Relaxed point defects in ZnTe (F-43m)

Each is one defect in a periodic cell, named by the atoms that it adds and removes. Nearby atoms may have rearranged, and its site needn't be the most stable one. Unless it was free, the lattice is the bulk crystal's, which may come from another functional.

One Te vacancy (Te26Zn27, charge +2), relaxed in r2SCAN:
53
Lattice="9.1727 0 -9.1727 0 9.1727 -9.1727 9.1727 9.1727 0" pbc="T T T"
Te 13.78 13.769 -16.765
Te 16.811 16.799 -16.777
Te 10.658 7.627 -13.76
Te 7.638 10.66 -13.76
Te 16.812 13.757 -13.757
Te 13.76 16.814 -13.76
Te 13.777 10.752 -13.745
Te 10.76 13.768 -13.746
Zn 6.119 6.129 -12.234
Zn 9.191 9.196 -12.183
Zn 12.216 12.217 -12.171
Te 10.649 4.592 -10.729
Te 7.642 7.642 -10.707
Te 13.76 7.635 -10.706
Te 4.59 10.658 -10.718
Te 10.703 10.693 -10.684
Te 16.798 10.749 -10.725
Te 7.644 13.752 -10.707
Te 13.763 13.762 -10.71
Te 10.743 16.798 -10.718
Zn 9.188 6.173 -9.165
Zn 6.166 9.198 -9.161
Zn 12.233 9.167 -9.18
Zn 9.167 12.233 -9.184
Zn 15.226 12.214 -9.16
Zn 12.207 15.231 -9.158
Te 7.622 4.594 -7.704
Te 4.591 7.625 -7.697
Te 10.699 7.655 -7.651
Te 7.666 10.692 -7.65
Te 13.733 10.692 -7.651
Te 10.699 13.724 -7.65
Zn 3.065 3.064 -6.114
Zn 6.113 6.119 -6.122
Zn 12.217 6.18 -6.134
Zn 9.167 9.166 -6.12
Zn 15.235 9.196 -6.135
Zn 6.18 12.213 -6.135
Zn 9.193 15.229 -6.137
Zn 8.83 3.428 -5.774
Zn 3.417 8.831 -5.766
Te 4.586 4.58 -4.59
Te 7.644 7.634 -4.591
Te 10.698 10.691 -4.622
Zn 6.118 3.056 -3.062
Zn 3.058 6.12 -3.064
Zn 9.174 6.115 -3.063
Zn 6.116 9.169 -3.063
Zn 12.21 9.196 -3.119
Zn 9.194 12.21 -3.125
Zn 3.409 3.425 -0.351
Zn 8.818 8.828 -0.361
Zn 6.121 6.119 -0.002

One Te vacancy (Te26Zn27, charge -2), relaxed in r2SCAN:
53
Lattice="9.1727 0 -9.1727 0 9.1727 -9.1727 9.1727 9.1727 0" pbc="T T T"
Zn 10.476 10.469 -17.087
Te 16.795 16.661 -16.778
Te 13.836 13.78 -16.681
Zn 9.23 6.085 -15.171
Zn 6.255 9.189 -15.236
Zn 12.351 15.379 -15.17
Zn 15.273 12.117 -15.126
Te 13.633 10.54 -13.889
Te 7.828 10.775 -13.865
Te 10.755 7.681 -13.82
Te 16.848 13.682 -13.682
Te 10.84 13.771 -13.701
Te 13.862 16.889 -13.651
Zn 12.168 6.137 -12.268
Zn 9.21 9.14 -12.307
Zn 15.221 9.216 -12.305
Zn 12.393 12.118 -12.251
Zn 6.183 6.092 -12.163
Zn 6.111 12.086 -12.224
Zn 9.155 15.213 -12.25
Zn 9.181 2.974 -12.136
Zn 3.097 9.182 -12.084
Te 13.763 7.595 -10.703
Te 7.649 7.711 -10.69
Te 16.846 10.53 -10.681
Te 10.738 10.67 -10.7
Te 7.642 13.666 -10.705
Te 13.841 13.678 -10.674
Te 10.737 16.643 -10.73
Te 10.701 4.564 -10.635
Te 4.459 10.772 -10.496
Zn 6.222 2.974 -9.172
Zn 9.146 6.165 -9.196
Zn 12.26 9.155 -9.155
Zn 6.112 15.228 -9.192
Zn 3.18 6.078 -9.121
Zn 6.035 9.135 -9.123
Zn 9.21 12.192 -9.141
Zn 9.241 18.089 -9.116
Zn 11.82 3.341 -8.541
Te 7.722 4.554 -7.642
Te 10.746 7.612 -7.605
Te 4.523 7.673 -7.587
Te 7.65 10.668 -7.613
Te 13.816 10.652 -7.611
Te 10.729 13.719 -7.619
Zn 9.891 3.367 -6.608
Zn 6.084 6.133 -6.179
Zn 3.085 3.032 -6.091
Zn 9.196 9.153 -6.09
Te 4.614 4.542 -4.559
Te 7.65 7.592 -4.588
Te 10.74 10.649 -4.533

One Te vacancy (Te26Zn27, charge +1, atomic moments summing to 0.3 μB), relaxed in r2SCAN:
53
Lattice="9.1727 0 -9.1727 0 9.1727 -9.1727 9.1727 9.1727 0" pbc="T T T"
Te 13.748 13.759 -16.799
Te 16.8 16.799 -16.794
Te 10.676 7.643 -13.756
Te 7.679 10.715 -13.797
Te 10.722 13.761 -13.776
Te 16.82 13.77 -13.76
Te 13.767 16.832 -13.757
Te 13.777 10.763 -13.743
Zn 6.122 6.142 -12.232
Zn 9.166 9.211 -12.216
Zn 6.113 12.216 -12.238
Zn 12.206 12.259 -12.205
Te 10.689 4.585 -10.693
Te 13.756 7.641 -10.706
Te 7.647 7.656 -10.709
Te 4.556 10.71 -10.675
Te 10.705 10.7 -10.702
Te 16.789 10.745 -10.731
Te 7.639 13.744 -10.709
Te 13.764 13.772 -10.707
Te 10.727 16.799 -10.727
Zn 12.252 3.127 -9.188
Zn 9.177 6.148 -9.177
Zn 6.137 9.206 -9.188
Zn 12.23 9.176 -9.173
Zn 9.168 12.231 -9.181
Zn 12.217 15.268 -9.161
Zn 6.095 3.084 -9.148
Te 7.662 4.585 -7.661
Te 4.59 7.645 -7.676
Te 13.757 10.7 -7.652
Te 10.702 13.739 -7.652
Te 10.704 7.643 -7.646
Te 7.646 10.699 -7.645
Zn 6.102 0.039 -6.109
Zn 3.065 3.061 -6.113
Zn 9.176 3.118 -6.111
Zn 6.12 6.109 -6.122
Zn 12.238 6.153 -6.113
Zn 9.175 9.175 -6.122
Zn 6.144 12.257 -6.14
Zn 9.196 15.266 -6.132
Zn 3.311 8.964 -5.864
Te 4.588 4.58 -4.591
Te 7.643 7.638 -4.596
Te 10.696 10.7 -4.596
Zn 3.068 0.037 -3.08
Zn 0.026 3.08 -3.081
Zn 3.061 6.109 -3.055
Zn 9.16 6.096 -3.078
Zn 6.105 9.164 -3.073
Zn 8.88 8.899 -0.298
Zn 6.099 6.099 -0.014

One Zn vacancy (Te27Zn26, charge -2), relaxed in r2SCAN:
53
Lattice="9.1727 0 -9.1727 0 9.1727 -9.1727 9.1727 9.1727 0" pbc="T T T"
Zn 12.164 12.164 -18.277
Zn 15.323 15.338 -18.252
Te 10.578 10.595 -16.944
Te 16.864 16.885 -16.867
Te 13.738 13.733 -16.828
Zn 12.155 9.269 -15.363
Zn 9.244 12.165 -15.356
Zn 15.268 12.249 -15.268
Zn 12.24 15.273 -15.276
Zn 18.253 15.336 -15.327
Zn 15.319 18.275 -15.321
Te 10.691 7.64 -13.781
Te 7.631 10.697 -13.77
Te 13.749 10.679 -13.768
Te 10.688 13.734 -13.778
Te 13.758 16.806 -13.761
Te 16.824 13.737 -13.746
Zn 9.172 9.181 -12.251
Zn 12.249 12.25 -12.25
Zn 12.217 6.145 -12.216
Zn 15.349 9.275 -12.17
Zn 6.129 12.243 -12.219
Zn 18.274 12.17 -12.166
Zn 9.267 15.34 -12.189
Zn 15.277 15.273 -12.241
Zn 12.199 18.275 -12.197
Te 10.699 4.573 -10.705
Te 7.637 7.639 -10.708
Te 13.777 7.644 -10.697
Te 4.579 10.698 -10.715
Te 10.702 10.705 -10.707
Te 13.775 13.735 -10.694
Te 7.646 13.784 -10.699
Te 16.922 10.605 -10.596
Te 10.656 16.885 -10.648
Zn 12.196 15.334 -9.264
Zn 9.173 6.106 -9.172
Zn 6.095 9.182 -9.171
Zn 12.25 9.184 -9.175
Zn 15.352 12.167 -9.243
Zn 9.173 12.262 -9.173
Te 4.567 7.64 -7.653
Te 7.642 4.572 -7.647
Te 10.705 7.641 -7.641
Te 7.641 10.705 -7.642
Te 13.765 10.699 -7.635
Te 10.699 13.78 -7.648
Zn 6.132 6.144 -6.128
Zn 9.172 9.183 -6.094
Zn 12.221 12.242 -6.123
Te 4.586 4.596 -4.587
Te 7.65 7.643 -4.566
Te 10.71 10.698 -4.578

One Zn vacancy (Te27Zn26, charge -1, atomic moments summing to 0.7 μB), relaxed in r2SCAN:
53
Lattice="9.1727 0 -9.1727 0 9.1727 -9.1727 9.1727 9.1727 0" pbc="T T T"
Zn 12.157 12.173 -18.274
Zn 15.304 15.318 -18.286
Te 10.575 10.573 -16.944
Te 13.735 13.734 -16.821
Te 16.841 16.838 -16.843
Zn 12.161 9.269 -15.357
Zn 9.248 12.175 -15.364
Zn 15.268 12.247 -15.269
Zn 18.285 15.316 -15.307
Zn 15.318 18.335 -15.318
Te 10.696 7.639 -13.776
Te 7.644 10.703 -13.765
Te 13.751 10.678 -13.767
Te 10.698 13.734 -13.782
Te 13.757 16.816 -13.761
Te 16.815 13.738 -13.742
Zn 6.113 6.118 -12.231
Zn 12.216 6.142 -12.216
Zn 9.179 9.183 -12.246
Zn 15.344 9.274 -12.174
Zn 12.249 12.248 -12.249
Zn 18.268 12.181 -12.16
Zn 9.236 15.318 -12.212
Zn 12.201 18.336 -12.199
Te 10.696 4.568 -10.702
Te 7.643 7.646 -10.703
Te 13.769 7.643 -10.701
Te 4.584 10.703 -10.703
Te 10.703 10.707 -10.707
Te 13.776 13.737 -10.703
Te 7.645 13.768 -10.701
Te 10.677 16.839 -10.675
Te 16.924 10.585 -10.592
Zn 9.172 6.109 -9.173
Zn 6.102 9.184 -9.166
Zn 12.244 9.186 -9.179
Zn 15.356 12.18 -9.247
Zn 9.174 12.255 -9.172
Zn 12.213 15.317 -9.231
Te 7.643 4.567 -7.649
Te 4.574 7.639 -7.649
Te 10.699 7.647 -7.646
Te 7.64 10.708 -7.642
Te 13.762 10.703 -7.647
Te 10.702 13.764 -7.644
Zn 3.055 3.075 -6.116
Zn 6.132 6.142 -6.128
Zn 12.23 6.116 -6.115
Zn 9.167 9.185 -6.1
Te 4.585 4.595 -4.588
Te 7.647 7.643 -4.571
Te 10.698 10.704 -4.581
Zn 6.122 3.078 -3.055

One interstitial Te atom (Te28Zn27, charge -2), loosely relaxed in r2SCAN:
55
Lattice="9.1727 0 -9.1727 0 9.1727 -9.1727 9.1727 9.1727 0" pbc="T T T"
Te 13.751 13.709 -16.857
Te 16.874 16.719 -16.782
Te 10.695 10.772 -16.744
Zn 9.323 12.384 -15.134
Te 14.065 16.949 -14.305
Te 10.697 7.608 -13.773
Te 13.741 10.645 -13.814
Te 7.709 10.761 -13.783
Te 16.805 13.701 -13.8
Te 10.826 13.871 -13.646
Zn 15.188 15.267 -12.337
Zn 9.142 9.141 -12.246
Zn 12.305 12.184 -12.169
Te 12.879 16.068 -11.592
Te 7.62 7.586 -10.781
Te 16.833 10.73 -10.751
Te 10.686 4.565 -10.73
Te 13.783 7.635 -10.697
Te 10.671 10.647 -10.731
Te 4.513 10.693 -10.746
Te 7.596 13.698 -10.732
Te 13.992 13.265 -10.587
Te 10.074 16.984 -10.393
Zn 6.013 9.085 -9.269
Zn 12.128 15.274 -9.313
Zn 9.136 6.123 -9.217
Zn 12.222 9.17 -9.178
Zn 9.134 12.183 -9.199
Zn 6.136 15.269 -9.157
Zn 6.286 2.895 -9.007
Zn 8.905 0.258 -8.917
Te 4.514 7.571 -7.677
Te 10.677 7.613 -7.684
Te 7.585 10.613 -7.719
Te 13.741 10.698 -7.654
Te 10.696 13.691 -7.699
Te 7.708 4.572 -7.587
Zn 6.349 0.178 -6.353
Zn 6.079 6.116 -6.161
Zn 12.339 6.201 -6.152
Zn 3.058 9.128 -6.154
Zn 9.141 9.148 -6.155
Zn 6.113 12.185 -6.162
Zn 12.215 12.201 -6.134
Zn 9.216 15.204 -6.112
Te 4.562 4.562 -4.61
Te 7.606 7.615 -4.624
Te 10.69 10.633 -4.614
Zn 6.069 3.016 -3.076
Zn 3.066 6.117 -3.052
Zn 6.128 9.191 -3.072
Zn 9.187 12.215 -3.122
Zn 9.138 6.18 -2.991
Zn 11.865 9.147 -2.807
Zn 3.062 3.048 -0.026

One interstitial Te atom (Te28Zn27, charge -1, atomic moments summing to 0.6 μB), loosely relaxed in r2SCAN:
55
Lattice="9.1727 0 -9.1727 0 9.1727 -9.1727 9.1727 9.1727 0" pbc="T T T"
Zn 15.285 15.27 -18.289
Te 13.715 13.631 -16.901
Te 16.865 16.814 -16.803
Te 10.683 10.755 -16.744
Zn 9.2 12.293 -15.175
Te 14.379 16.409 -14.658
Te 10.675 7.61 -13.767
Te 13.734 10.653 -13.778
Te 16.854 13.649 -13.767
Te 7.674 10.744 -13.68
Te 10.715 13.766 -13.683
Zn 12.21 6.129 -12.208
Zn 9.155 9.112 -12.207
Zn 15.26 9.164 -12.213
Zn 12.245 12.174 -12.189
Zn 15.32 15.079 -12.123
Te 12.975 16.299 -12.096
Te 10.669 4.558 -10.713
Te 7.628 7.581 -10.708
Te 13.754 7.621 -10.664
Te 10.672 10.646 -10.693
Te 4.56 10.723 -10.703
Te 16.795 10.698 -10.704
Te 7.618 13.734 -10.683
Te 13.858 13.407 -10.544
Te 10.299 16.926 -10.482
Zn 12.339 15.401 -9.509
Zn 9.148 6.093 -9.175
Zn 6.079 9.145 -9.21
Zn 9.182 12.226 -9.152
Zn 12.209 9.147 -9.148
Zn 9.024 0.186 -8.996
Zn 6.198 2.908 -9.012
Te 4.537 7.62 -7.695
Te 7.619 10.667 -7.677
Te 10.735 13.798 -7.735
Te 7.656 4.563 -7.591
Te 10.654 7.615 -7.64
Te 13.69 10.691 -7.595
Zn 6.214 0.25 -6.16
Zn 12.184 6.053 -6.196
Zn 6.064 6.125 -6.147
Zn 3.035 9.139 -6.135
Zn 9.116 9.151 -6.122
Zn 6.094 12.203 -6.137
Zn 12.178 12.306 -6.147
Zn 9.191 15.222 -6.141
Te 4.556 4.591 -4.584
Te 7.595 7.619 -4.596
Te 10.664 10.702 -4.647
Zn 9.173 12.189 -3.074
Zn 6.075 3.091 -3.034
Zn 9.128 6.14 -3.022
Zn 2.721 0.209 -2.817
Zn 3.022 3.019 -0.036

Zn in place of one Te atom (Te26Zn28, charge +2), relaxed in r2SCAN:
54
Lattice="9.1727 0 -9.1727 0 9.1727 -9.1727 9.1727 9.1727 0" pbc="T T T"
Zn 10.728 11.357 -16.793
Te 13.774 13.756 -16.772
Te 16.806 16.781 -16.781
Te 10.672 7.617 -13.75
Te 7.649 10.659 -13.767
Te 10.749 13.753 -13.753
Te 13.765 16.821 -13.755
Te 13.783 10.749 -13.732
Te 16.813 13.767 -13.749
Zn 6.119 6.138 -12.227
Zn 9.194 9.191 -12.188
Zn 12.223 12.229 -12.174
Te 10.66 4.582 -10.71
Te 13.761 7.628 -10.703
Te 7.641 7.65 -10.707
Te 4.577 10.66 -10.697
Te 10.71 10.691 -10.685
Te 16.799 10.741 -10.722
Te 7.65 13.732 -10.703
Te 13.768 13.769 -10.706
Te 10.735 16.785 -10.719
Zn 9.176 6.167 -9.172
Zn 6.158 9.195 -9.156
Zn 12.231 9.164 -9.172
Zn 9.178 12.219 -9.17
Zn 15.238 12.223 -9.163
Zn 12.211 15.239 -9.155
Te 7.633 4.582 -7.688
Te 4.59 7.621 -7.681
Te 13.742 10.69 -7.653
Te 10.702 7.645 -7.645
Te 7.661 10.693 -7.639
Te 10.702 13.727 -7.648
Zn 6.116 6.107 -6.102
Zn 12.234 6.166 -6.118
Zn 9.174 9.164 -6.118
Zn 15.247 9.191 -6.135
Zn 6.171 12.226 -6.12
Zn 12.227 12.22 -6.121
Zn 9.197 15.234 -6.13
Zn 8.978 3.264 -5.919
Zn 3.387 8.872 -5.787
Te 4.583 4.563 -4.597
Te 7.644 7.626 -4.589
Te 10.693 10.689 -4.608
Zn 6.115 3.063 -3.06
Zn 3.079 6.1 -3.053
Zn 9.157 6.098 -3.067
Zn 6.121 9.15 -3.057
Zn 12.213 9.192 -3.104
Zn 9.188 12.224 -3.108
Zn 8.832 8.838 -0.342
Zn 3.246 3.258 -0.182
Zn 6.117 6.099 -0.024

Zn in place of one Te atom (Te26Zn28, charge -4), loosely relaxed in r2SCAN:
54
Lattice="9.1727 0 -9.1727 0 9.1727 -9.1727 9.1727 9.1727 0" pbc="T T T"
Zn 15.311 15.377 -18.215
Zn 9.961 10.356 -17.57
Te 13.705 13.715 -16.963
Te 16.892 16.895 -16.826
Zn 11.559 11.315 -15.943
Zn 9.191 11.814 -15.639
Zn 15.125 12.21 -15.323
Zn 12.189 15.134 -15.336
Zn 18.226 15.286 -15.262
Zn 15.283 18.243 -15.292
Te 13.576 10.594 -13.946
Te 10.669 7.578 -13.773
Te 16.765 13.634 -13.777
Te 10.555 13.712 -13.826
Te 13.71 16.702 -13.807
Te 7.57 10.657 -13.746
Zn 12.195 12.21 -12.401
Zn 9.139 9.12 -12.288
Zn 15.257 15.202 -12.26
Zn 12.231 6.181 -12.191
Zn 15.327 9.582 -12.192
Zn 6.144 12.26 -12.204
Zn 9.327 15.388 -12.21
Zn 12.235 18.246 -12.222
Zn 9.135 3.035 -12.131
Te 4.61 10.66 -10.769
Te 13.738 13.631 -10.755
Te 10.745 4.583 -10.713
Te 7.626 7.565 -10.727
Te 13.818 7.708 -10.717
Te 10.667 10.677 -10.744
Te 7.659 13.834 -10.7
Te 10.696 16.906 -10.61
Te 17.062 10.621 -10.452
Zn 12.259 15.287 -9.291
Zn 6.207 3.032 -9.208
Zn 9.171 6.045 -9.179
Zn 6.077 9.123 -9.209
Zn 12.232 9.165 -9.205
Zn 9.146 12.242 -9.205
Zn 2.722 11.815 -9.139
Te 4.588 7.577 -7.682
Te 10.686 7.625 -7.658
Te 7.615 10.679 -7.675
Te 10.686 13.763 -7.66
Te 7.626 4.589 -7.607
Te 13.755 10.689 -7.641
Zn 2.242 8.904 -6.951
Zn 3.054 3.078 -6.116
Zn 6.155 6.182 -6.102
Zn 9.148 9.169 -6.104
Te 4.593 4.609 -4.577
Te 10.71 10.69 -4.578
Te 7.635 7.709 -4.519

Zn in place of one Te atom (Te26Zn28, charge -3, atomic moments summing to 0.6 μB), loosely relaxed in r2SCAN:
54
Lattice="9.1727 0 -9.1727 0 9.1727 -9.1727 9.1727 9.1727 0" pbc="T T T"
Zn 15.313 15.354 -18.241
Zn 10.003 10.23 -17.576
Te 13.694 13.704 -16.923
Te 16.889 16.876 -16.835
Zn 11.63 11.265 -15.877
Zn 15.141 12.183 -15.294
Zn 12.203 15.181 -15.313
Zn 18.22 15.252 -15.286
Zn 15.304 18.266 -15.309
Te 13.637 10.561 -13.877
Te 10.654 7.546 -13.776
Te 7.642 10.707 -13.837
Te 16.754 13.642 -13.773
Te 10.599 13.724 -13.8
Te 13.718 16.757 -13.799
Zn 12.226 12.188 -12.374
Zn 9.143 9.149 -12.317
Zn 15.251 15.227 -12.269
Zn 12.261 6.17 -12.214
Zn 15.361 9.491 -12.16
Zn 6.136 12.216 -12.213
Zn 18.283 12.179 -12.156
Zn 9.28 15.364 -12.193
Zn 12.211 18.271 -12.212
Te 7.592 7.631 -10.756
Te 10.674 10.669 -10.753
Te 13.75 13.646 -10.76
Te 10.683 4.619 -10.747
Te 13.815 7.683 -10.709
Te 4.523 10.706 -10.708
Te 7.645 13.789 -10.699
Te 10.69 16.883 -10.619
Te 17.059 10.598 -10.462
Zn 12.243 15.259 -9.29
Zn 9.135 6.119 -9.214
Zn 6.039 9.153 -9.201
Zn 12.227 9.158 -9.206
Zn 9.148 12.21 -9.199
Zn 15.362 12.173 -9.237
Zn 11.817 2.861 -9.087
Te 7.614 4.604 -7.664
Te 4.58 7.555 -7.684
Te 10.683 7.621 -7.662
Te 7.6 10.671 -7.667
Te 13.756 10.681 -7.657
Te 10.681 13.74 -7.668
Zn 2.3 8.859 -6.864
Zn 9.289 2.88 -6.495
Zn 6.145 6.165 -6.087
Zn 9.145 9.16 -6.113
Zn 12.218 12.228 -6.13
Te 4.593 4.578 -4.586
Te 10.693 10.686 -4.588
Te 7.641 7.684 -4.527

One interstitial Zn atom (Te64Zn65, charge +2), relaxed in r2SCAN:
129
Lattice="-12.2302 0 12.2302 0 12.2302 12.2302 -12.2302 12.2302 0" pbc="T T T"
Zn -3.06 3.062 0.016
Zn -0.148 0.15 0.146
Zn -5.985 5.986 0.138
Zn -9.172 9.185 0.126
Zn -3.062 0.016 3.062
Zn -6.101 3.059 3.06
Zn -0.016 3.061 3.059
Zn -9.17 6.125 3.086
Zn -3.059 6.101 3.059
Zn -12.225 9.181 3.085
Zn -6.121 9.173 3.087
Zn -9.177 12.227 3.086
Te -4.592 4.59 4.593
Te -7.644 7.646 4.595
Te -10.701 10.702 4.596
Te -13.757 13.754 4.591
Zn -5.982 0.144 5.979
Zn -0.138 5.986 5.983
Zn -9.171 3.091 6.121
Zn -3.06 3.059 6.102
Zn -12.227 6.126 6.12
Zn -6.118 6.122 6.119
Zn -15.262 9.18 6.121
Zn -9.173 9.177 6.126
Zn -3.086 9.175 6.122
Zn -12.229 12.232 6.118
Zn -6.121 12.231 6.121
Zn -9.177 15.264 6.121
Te -7.644 4.595 7.645
Te -10.701 7.646 7.645
Te -4.593 7.645 7.645
Te -13.752 10.702 7.646
Te -7.644 10.702 7.645
Te -10.701 13.753 7.645
Te -16.806 13.77 7.67
Te -13.773 16.803 7.667
Zn -9.174 0.131 9.174
Zn -12.225 3.09 9.176
Zn -6.121 3.089 9.17
Zn -15.262 6.124 9.177
Zn -9.173 6.129 9.173
Zn -3.084 6.124 9.171
Zn -18.224 9.18 9.172
Zn -12.222 9.177 9.173
Zn -6.125 9.177 9.173
Zn -0.12 9.18 9.172
Zn -15.262 12.227 9.171
Zn -9.174 12.224 9.173
Zn -3.085 12.226 9.175
Zn -12.225 15.265 9.17
Zn -6.121 15.264 9.178
Zn -9.17 18.226 9.174
Te -10.701 4.595 10.702
Te -13.752 7.645 10.702
Te -7.644 7.646 10.701
Te -16.8 10.719 10.722
Te -10.701 10.702 10.701
Te -4.593 10.702 10.701
Te -19.857 13.778 10.719
Te -13.76 13.76 10.702
Te -7.645 13.752 10.702
Te -16.816 16.817 10.703
Te -10.716 16.802 10.718
Te -13.772 19.859 10.716
Zn -9.177 3.089 12.224
Zn -12.229 6.122 12.228
Zn -6.12 6.125 12.226
Zn -15.261 9.174 12.224
Zn -9.173 9.177 12.22
Zn -3.084 9.18 12.224
Zn -12.226 12.23 12.225
Zn -6.117 12.232 12.229
Zn -18.333 12.251 12.243
Zn -15.286 15.295 12.227
Zn -9.17 15.264 12.225
Zn -12.241 18.341 12.243
Te -13.754 4.591 13.755
Te -10.701 7.645 13.752
Te -16.804 7.668 13.773
Te -19.853 10.721 13.778
Te -13.76 10.704 13.76
Te -7.645 10.702 13.752
Te -22.908 13.772 13.773
Te -16.811 13.767 13.765
Te -10.702 13.76 13.76
Te -4.59 13.754 13.757
Te -19.874 16.817 13.76
Te -13.762 16.815 13.764
Te -7.667 16.803 13.774
Te -16.816 19.876 13.76
Te -10.715 19.861 13.776
Te -13.774 22.91 13.774
Zn -9.178 6.123 15.26
Zn -12.226 9.173 15.259
Zn -6.122 9.18 15.261
Zn -15.288 12.232 15.288
Zn -9.172 12.226 15.26
Zn -18.349 15.294 15.289
Zn -12.227 15.294 15.287
Zn -15.288 18.353 15.288
Te -13.773 7.669 16.805
Te -16.816 10.705 16.817
Te -10.721 10.718 16.799
Te -19.874 13.761 16.816
Te -13.762 13.765 16.813
Te -7.672 13.771 16.805
Te -22.911 16.806 16.807
Te -16.812 16.815 16.813
Te -10.702 16.818 16.817
Te -19.86 19.858 16.8
Te -13.76 19.877 16.817
Te -16.809 22.909 16.809
Zn -9.174 9.177 18.22
Zn -12.241 12.249 18.333
Zn -15.289 15.294 18.348
Zn -18.334 18.34 18.334
Te -13.774 10.72 19.855
Te -16.816 13.761 19.874
Te -10.719 13.779 19.858
Te -19.857 16.801 19.859
Te -13.76 16.818 19.874
Te -22.953 19.852 19.851
Te -16.801 19.859 19.861
Te -19.863 22.947 19.861
Zn -21.416 21.397 21.412
Te -13.774 13.773 22.907
Te -16.808 16.807 22.913
Te -19.852 19.855 22.956
Te -22.951 22.955 22.953

Te in place of one Zn atom (Te65Zn63, charge +2), relaxed in r2SCAN:
128
Lattice="-12.2302 0 12.2302 0 12.2302 12.2302 -12.2302 12.2302 0" pbc="T T T"
Zn -6.114 6.101 0.029
Zn -9.091 9.087 0.047
Zn -3.15 3.134 0.094
Zn -6.138 3.077 3.082
Zn -0.097 3.125 3.145
Zn -9.163 6.111 3.068
Zn -3.079 6.132 3.08
Zn -12.184 9.087 3.141
Zn -6.101 9.154 3.073
Zn -9.109 12.132 3.123
Zn -3.17 0.064 3.172
Te -4.59 4.587 4.593
Te -7.642 7.641 4.588
Te -10.71 10.687 4.61
Te -13.775 13.75 4.622
Zn -6.114 0.003 6.116
Zn -9.149 3.077 6.093
Zn -3.081 3.078 6.142
Zn -12.201 6.1 6.116
Zn -6.113 6.122 6.118
Zn -0.026 6.096 6.112
Zn -15.283 9.153 6.141
Zn -9.157 9.154 6.13
Zn -3.069 9.157 6.106
Zn -6.117 12.193 6.114
Zn -9.183 15.265 6.128
Zn -12.235 12.224 6.152
Te -7.638 4.587 7.641
Te -10.699 7.638 7.645
Te -4.583 7.643 7.647
Te -7.647 10.694 7.65
Te -16.816 13.75 7.646
Te -13.762 10.688 7.652
Te -10.706 13.751 7.653
Te -13.762 16.811 7.655
Zn -9.059 0.064 9.061
Zn -12.138 3.134 9.081
Zn -0.038 9.089 9.095
Zn -3.128 12.142 9.103
Zn -6.09 3.078 9.151
Zn -15.276 6.116 9.184
Zn -9.151 6.131 9.153
Zn -3.062 6.115 9.169
Zn -18.32 9.153 9.179
Zn -12.223 9.172 9.177
Zn -6.125 9.157 9.162
Zn -15.285 12.231 9.177
Zn -9.177 12.222 9.178
Zn -12.239 15.282 9.182
Zn -6.133 15.267 9.179
Zn -9.173 18.305 9.171
Te -10.698 4.605 10.698
Te -13.759 7.641 10.702
Te -7.642 7.638 10.702
Te -16.81 10.688 10.7
Te -10.7 10.695 10.701
Te -4.602 10.691 10.714
Te -13.758 13.748 10.704
Te -19.84 13.751 10.688
Te -7.65 13.75 10.708
Te -16.807 16.811 10.699
Te -10.705 16.805 10.708
Te -13.752 19.869 10.709
Zn -9.088 3.126 12.135
Zn -12.231 6.144 12.231
Zn -6.119 6.095 12.206
Zn -3.137 9.09 12.193
Zn -15.284 9.172 12.238
Zn -9.176 9.172 12.223
Zn -18.31 12.224 12.227
Zn -12.23 12.224 12.231
Zn -6.148 12.225 12.235
Te -0.009 12.21 12.222
Zn -15.28 15.282 12.223
Zn -9.18 15.281 12.239
Zn -12.229 18.323 12.232
Te -13.764 4.604 13.765
Te -16.815 7.638 13.762
Te -10.702 7.641 13.759
Te -19.852 10.687 13.752
Te -13.76 10.695 13.761
Te -7.649 10.69 13.762
Te -10.701 13.748 13.76
Te -16.808 13.75 13.755
Te -4.617 13.752 13.775
Te -19.869 16.805 13.767
Te -13.754 16.806 13.756
Te -7.651 16.81 13.765
Te -16.842 19.829 13.776
Te -10.702 19.864 13.76
Te -22.797 13.905 13.895
Te -13.97 22.758 13.975
Zn -9.188 6.113 15.274
Zn -12.238 9.172 15.285
Zn -6.142 9.153 15.281
Zn -15.283 12.222 15.284
Zn -9.175 12.232 15.286
Zn -18.333 15.264 15.278
Zn -12.222 15.281 15.281
Zn -15.29 18.305 15.288
Te -13.759 7.639 16.818
Te -16.811 10.694 16.814
Te -10.699 10.69 16.812
Te -19.87 13.747 16.821
Te -13.753 13.75 16.811
Te -7.642 13.75 16.819
Te -22.925 16.806 16.823
Te -16.824 16.791 16.819
Te -10.696 16.81 16.809
Te -19.882 19.843 16.809
Te -13.776 19.83 16.841
Te -16.848 22.887 16.848
Zn -9.18 9.153 18.319
Zn -12.226 12.225 18.314
Zn -15.282 15.267 18.327
Zn -18.348 18.328 18.343
Te -10.686 13.752 19.844
Te -22.915 19.829 19.849
Te -19.843 22.888 19.843
Te -13.748 10.691 19.86
Te -16.827 13.753 19.864
Te -19.872 16.791 19.868
Te -13.769 16.812 19.861
Te -16.813 19.843 19.879
Te -22.716 22.758 22.721
Te -13.902 13.917 22.79
Te -16.829 16.812 22.922
Te -19.85 19.83 22.915
